Relaxed structures: R-3c Al2O3(01-12) on Cmcm InPO4(010)

3 cells of Al2O3(01-12) on 2 of InPO4(010), with [01-1-1] along [100]; the film is strained by +4.2% and −4.8% in the plane and +0.8% along its normal. The learned potential PET-MAD placed the film on the substrate, for up to three pairs of terminations. DFT then relaxed up to 6 Å on each side of the interface, with the rest of the substrate held and the rest of the film rigid, and the same atoms of each slab alone.

The interface (60 Al, 20 In, 170 O and 20 P atoms), relaxed in r2SCAN+rVV10:
270
Lattice="5.3292 0 0 0 13.5666 0 0 0 50.4" pbc="T T F"
O 3.401 3.789 6.598
O 3.394 6.385 6.594
O 3.401 10.573 6.598
O 3.394 13.168 6.594
P 2.889 5.087 7.228
P 2.889 11.87 7.228
O 1.306 5.084 7.482
O 1.306 11.868 7.482
In 5.055 3.429 8.135
In 5.054 6.747 8.135
In 5.055 10.212 8.135
In 5.054 13.53 8.135
O 1.202 1.693 8.289
O 3.814 1.696 8.341
O 1.202 8.476 8.289
O 3.814 8.479 8.341
O 3.697 5.09 8.597
O 3.697 11.873 8.597
P 2.501 1.695 9.22
P 2.501 8.478 9.22
O 2.547 0.417 10.02
O 2.547 2.973 10.019
O 2.547 7.201 10.02
O 2.547 9.756 10.019
O 0.037 3.777 10.176
O 0.035 6.397 10.175
O 0.037 10.56 10.176
O 0.035 13.181 10.175
P 0.006 5.087 10.937
P 0.006 11.87 10.937
O 1.273 5.088 11.842
O 4.056 5.088 11.842
O 1.273 11.871 11.842
O 4.056 11.871 11.842
In 2.665 0 12.077
In 2.665 3.392 12.077
In 2.665 6.783 12.077
In 2.665 10.175 12.077
O 1.273 1.696 12.312
O 4.056 1.696 12.312
O 1.273 8.479 12.312
O 4.056 8.479 12.312
P 0 1.696 13.221
P 0 8.479 13.221
O 0 0.405 14.008
O 0 2.986 14.008
O 0 7.189 14.008
O 0 9.77 14.008
O 2.665 3.797 14.119
O 2.665 6.378 14.119
O 2.665 10.58 14.119
O 2.665 13.161 14.119
P 2.665 5.088 14.906
P 2.665 11.871 14.906
O 1.392 5.088 15.815
O 3.937 5.088 15.815
O 1.392 11.871 15.815
O 3.937 11.871 15.815
In 0 0 16.05
In 0 3.392 16.05
In 0 6.783 16.05
In 0 10.175 16.05
O 1.392 1.696 16.285
O 3.937 1.696 16.285
O 1.392 8.479 16.285
O 3.937 8.479 16.285
P 2.665 1.696 17.193
P 2.665 8.479 17.193
O 2.665 0.405 17.98
O 2.665 2.986 17.98
O 2.665 7.189 17.98
O 2.665 9.77 17.98
O 0 3.797 18.091
O 0 6.378 18.091
O 0 10.58 18.091
O 0 13.161 18.091
P 0 5.088 18.878
P 0 11.871 18.878
O 1.273 5.088 19.787
O 4.056 5.088 19.787
O 1.273 11.871 19.787
O 4.056 11.871 19.787
In 2.665 0 20.022
In 2.665 3.392 20.022
In 2.665 6.783 20.022
In 2.665 10.175 20.022
O 1.273 1.696 20.257
O 4.056 1.696 20.257
O 1.273 8.479 20.257
O 4.056 8.479 20.257
P 0.002 1.657 21.156
P 0.003 8.511 21.179
O 0.051 0.302 21.838
O 0.076 9.837 21.912
O 5.3 2.899 22.01
O 5.29 7.257 22.021
O 2.528 3.781 22.066
O 2.528 6.365 22.072
O 2.72 10.607 22.087
O 2.675 13.157 22.113
P 2.562 5.071 22.869
P 2.825 11.872 22.898
O 3.956 5.061 23.592
O 4.147 11.891 23.75
In 0.292 0.013 23.869
O 1.314 5.066 23.858
O 1.578 11.853 23.926
O 3.984 1.28 23.97
In 5.168 3.328 24.036
O 3.869 8.915 23.986
In 0.186 10.172 23.983
In 5.134 6.799 24.054
O 1.466 1.789 24.377
O 1.353 8.371 24.457
P 2.932 1.723 25.068
P 2.851 8.412 25.083
O 3.445 3.144 25.334
O 3.368 6.987 25.267
O 2.847 0.621 26.085
O 2.784 9.438 26.153
O 4.777 10.842 27.512
O 4.768 1.794 27.618
O 4.749 6.287 27.601
O 2.046 7.082 27.644
O 2.071 11.645 27.643
O 2.06 2.602 27.677
Al 3.038 10.176 27.831
Al 3.018 1.098 27.909
Al 0.377 3.19 28.111
Al 3.033 5.68 28.06
Al 0.364 7.708 28.099
Al 0.391 12.237 28.074
O 1.421 0.174 28.627
O 4.104 4.18 28.617
O 1.431 4.704 28.631
O 4.116 8.692 28.577
O 1.405 9.207 28.616
O 4.12 13.205 28.592
Al 2.603 12.353 29.34
Al 5.222 1 29.364
Al 2.596 3.296 29.369
Al 5.249 5.523 29.39
Al 2.588 7.896 29.362
Al 5.218 10.046 29.362
O 3.421 10.769 29.733
O 3.405 1.724 29.765
O 0.719 2.58 29.817
O 3.4 6.294 29.784
O 0.716 7.097 29.81
O 0.717 11.611 29.791
O 5.153 0.324 31.094
O 2.495 4 31.087
O 5.152 4.848 31.099
O 2.489 8.528 31.09
O 5.147 9.367 31.091
O 2.495 13.03 31.081
Al 3.333 10.099 31.448
Al 3.329 1.037 31.456
Al 0.662 3.279 31.483
Al 3.326 5.571 31.47
Al 0.661 7.81 31.48
Al 0.668 12.326 31.463
O 1.798 1.885 32.19
O 4.457 2.437 32.191
O 1.795 6.41 32.19
O 4.456 6.959 32.192
O 1.797 10.928 32.185
O 4.458 11.481 32.184
Al 0.259 1.044 32.895
Al 2.923 3.285 32.897
Al 0.259 5.566 32.895
Al 2.923 7.807 32.897
Al 0.259 10.088 32.895
Al 2.923 12.329 32.897
O 3.762 0.331 33.252
O 1.091 3.988 33.25
O 3.762 4.853 33.252
O 1.091 8.51 33.25
O 3.762 9.375 33.252
O 1.091 13.032 33.25
O 0.184 1.735 34.606
O 2.851 2.596 34.603
O 0.184 6.257 34.606
O 2.851 7.118 34.603
O 0.184 10.779 34.606
O 2.851 11.64 34.603
Al 3.688 1.025 34.957
Al 1.022 3.306 34.963
Al 3.688 5.547 34.957
Al 1.022 7.828 34.963
Al 3.688 10.069 34.957
Al 1.022 12.35 34.963
O 2.157 0.183 35.676
O 4.82 4.154 35.676
O 2.157 4.705 35.676
O 4.82 8.676 35.676
O 2.157 9.228 35.676
O 4.82 13.198 35.676
Al 0.626 1.024 36.395
Al 3.291 3.305 36.393
Al 0.626 5.546 36.395
Al 3.291 7.827 36.393
Al 0.626 10.068 36.395
Al 3.291 12.349 36.393
O 4.123 1.727 36.749
O 4.123 6.249 36.749
O 4.123 10.771 36.749
O 1.464 2.592 36.75
O 1.464 7.114 36.75
O 1.464 11.636 36.75
O 0.553 0.335 38.102
O 3.216 3.996 38.105
O 0.553 4.857 38.102
O 3.216 8.518 38.105
O 0.553 9.38 38.102
O 3.216 13.04 38.105
Al 4.054 1.045 38.462
Al 1.391 3.286 38.456
Al 4.054 5.567 38.462
Al 1.391 7.808 38.456
Al 4.054 10.089 38.462
Al 1.391 12.331 38.456
O 2.523 1.893 39.175
O 5.189 2.444 39.175
O 2.523 6.415 39.175
O 5.189 6.967 39.175
O 2.523 10.937 39.175
O 5.189 11.489 39.175
Al 0.987 1.049 39.891
Al 3.65 3.285 39.891
Al 0.987 5.571 39.891
Al 3.65 7.807 39.891
Al 0.987 10.093 39.891
Al 3.65 12.33 39.891
O 4.491 0.329 40.267
O 1.827 4.006 40.269
O 4.491 4.851 40.267
O 1.827 8.528 40.269
O 4.491 9.374 40.267
O 1.827 13.05 40.269
O 0.922 1.751 41.567
O 3.588 2.583 41.567
O 0.922 6.273 41.567
O 3.588 7.106 41.567
O 0.922 10.795 41.567
O 3.588 11.628 41.567
Al 4.398 1.002 41.998
Al 1.733 3.334 41.998
Al 4.398 5.524 41.998
Al 1.733 7.856 41.998
Al 4.398 10.046 41.998
Al 1.733 12.379 41.998
O 2.883 0.166 42.766
O 0.218 4.168 42.767
O 2.883 4.689 42.766
O 0.218 8.69 42.767
O 2.883 9.211 42.766
O 0.218 13.212 42.767
Al 1.271 1.163 43.318
Al 3.936 3.172 43.317
Al 1.271 5.685 43.318
Al 3.936 7.695 43.317
Al 1.271 10.207 43.318
Al 3.936 12.217 43.317
O 4.909 1.767 43.729
O 2.244 2.568 43.729
O 4.909 6.29 43.729
O 2.244 7.09 43.729
O 4.909 10.812 43.729
O 2.244 11.612 43.729

The strained slab of R-3c Al2O3(01-12) alone (60 Al and 90 O atoms), relaxed in r2SCAN+rVV10:
150
Lattice="5.3292 0 0 0 13.5666 0 0 0 30.24" pbc="T T F"
O 4.736 1.769 7.073
O 2.072 2.57 7.073
O 4.736 6.291 7.073
O 2.072 7.093 7.073
O 4.736 10.813 7.073
O 2.071 11.615 7.073
Al 3.043 1.163 7.481
Al 0.378 3.176 7.481
Al 3.043 5.685 7.481
Al 0.378 7.698 7.481
Al 3.043 10.208 7.481
Al 0.378 12.22 7.481
O 1.432 0.169 8.038
O 4.097 4.17 8.037
O 1.432 4.692 8.038
O 4.097 8.692 8.037
O 1.432 9.214 8.038
O 4.097 13.214 8.038
Al 5.242 1.006 8.8
Al 2.578 3.334 8.801
Al 5.242 5.528 8.8
Al 2.578 7.856 8.801
Al 5.242 10.05 8.8
Al 2.577 12.378 8.801
O 3.386 1.751 9.23
O 0.722 2.588 9.231
O 3.386 6.273 9.231
O 0.722 7.11 9.231
O 3.386 10.796 9.231
O 0.722 11.632 9.231
O 5.151 0.332 10.526
O 2.486 4.007 10.527
O 5.151 4.855 10.526
O 2.486 8.529 10.527
O 5.151 9.377 10.526
O 2.486 13.051 10.527
Al 3.325 1.051 10.908
Al 0.66 3.288 10.909
Al 3.325 5.574 10.908
Al 0.66 7.81 10.909
Al 3.325 10.096 10.908
Al 0.66 12.332 10.909
O 1.791 1.893 11.629
O 4.455 2.445 11.628
O 1.791 6.415 11.629
O 4.455 6.967 11.628
O 1.791 10.937 11.629
O 4.455 11.489 11.628
Al 0.256 1.051 12.334
Al 2.92 3.292 12.335
Al 0.256 5.573 12.334
Al 2.92 7.814 12.335
Al 0.256 10.095 12.334
Al 2.92 12.336 12.335
O 3.759 0.338 12.691
O 1.088 3.995 12.689
O 3.759 4.86 12.691
O 1.088 8.517 12.689
O 3.759 9.382 12.691
O 1.088 13.039 12.689
O 0.18 1.742 14.045
O 2.848 2.603 14.042
O 0.18 6.264 14.045
O 2.848 7.125 14.042
O 0.18 10.786 14.045
O 2.848 11.648 14.042
Al 3.685 1.032 14.396
Al 1.019 3.313 14.402
Al 3.685 5.554 14.396
Al 1.019 7.835 14.402
Al 3.685 10.076 14.396
Al 1.019 12.357 14.402
O 2.154 0.19 15.115
O 4.817 4.161 15.115
O 2.154 4.712 15.115
O 4.817 8.683 15.115
O 2.154 9.235 15.115
O 4.817 13.205 15.115
Al 0.623 1.031 15.834
Al 3.287 3.312 15.832
Al 0.623 5.553 15.834
Al 3.287 7.834 15.832
Al 0.623 10.075 15.834
Al 3.287 12.356 15.832
O 4.119 1.734 16.188
O 1.461 2.599 16.189
O 4.119 6.256 16.188
O 1.461 7.121 16.189
O 4.119 10.778 16.188
O 1.461 11.643 16.189
O 0.55 0.342 17.541
O 3.212 4.003 17.544
O 0.55 4.864 17.541
O 3.212 8.525 17.544
O 0.55 9.386 17.541
O 3.212 13.047 17.544
Al 4.051 1.052 17.901
Al 1.388 3.293 17.894
Al 4.051 5.574 17.901
Al 1.388 7.815 17.894
Al 4.051 10.096 17.901
Al 1.388 12.338 17.894
O 2.52 1.899 18.613
O 5.186 2.451 18.614
O 2.52 6.422 18.613
O 5.186 6.973 18.614
O 2.52 10.944 18.613
O 5.186 11.496 18.614
Al 0.984 1.056 19.33
Al 3.647 3.292 19.33
Al 0.984 5.578 19.33
Al 3.647 7.814 19.33
Al 0.984 10.1 19.33
Al 3.647 12.337 19.33
O 4.488 0.336 19.706
O 1.824 4.013 19.708
O 4.488 4.859 19.706
O 1.824 8.535 19.708
O 4.488 9.381 19.706
O 1.824 13.057 19.708
O 0.919 1.758 21.006
O 3.584 2.591 21.006
O 0.919 6.28 21.006
O 3.584 7.113 21.006
O 0.919 10.802 21.006
O 3.584 11.635 21.006
Al 4.395 1.008 21.436
Al 1.73 3.341 21.437
Al 4.395 5.531 21.436
Al 1.73 7.863 21.437
Al 4.395 10.053 21.436
Al 1.73 12.386 21.437
O 2.88 0.173 22.205
O 0.214 4.175 22.206
O 2.88 4.696 22.205
O 0.214 8.697 22.206
O 2.88 9.218 22.205
O 0.214 13.219 22.206
Al 1.267 1.17 22.756
Al 3.933 3.179 22.756
Al 1.267 5.692 22.756
Al 3.933 7.702 22.756
Al 1.267 10.214 22.756
Al 3.933 12.224 22.756
O 4.906 1.774 23.168
O 2.241 2.575 23.168
O 4.906 6.296 23.168
O 2.241 7.097 23.168
O 4.906 10.819 23.168
O 2.241 11.619 23.168
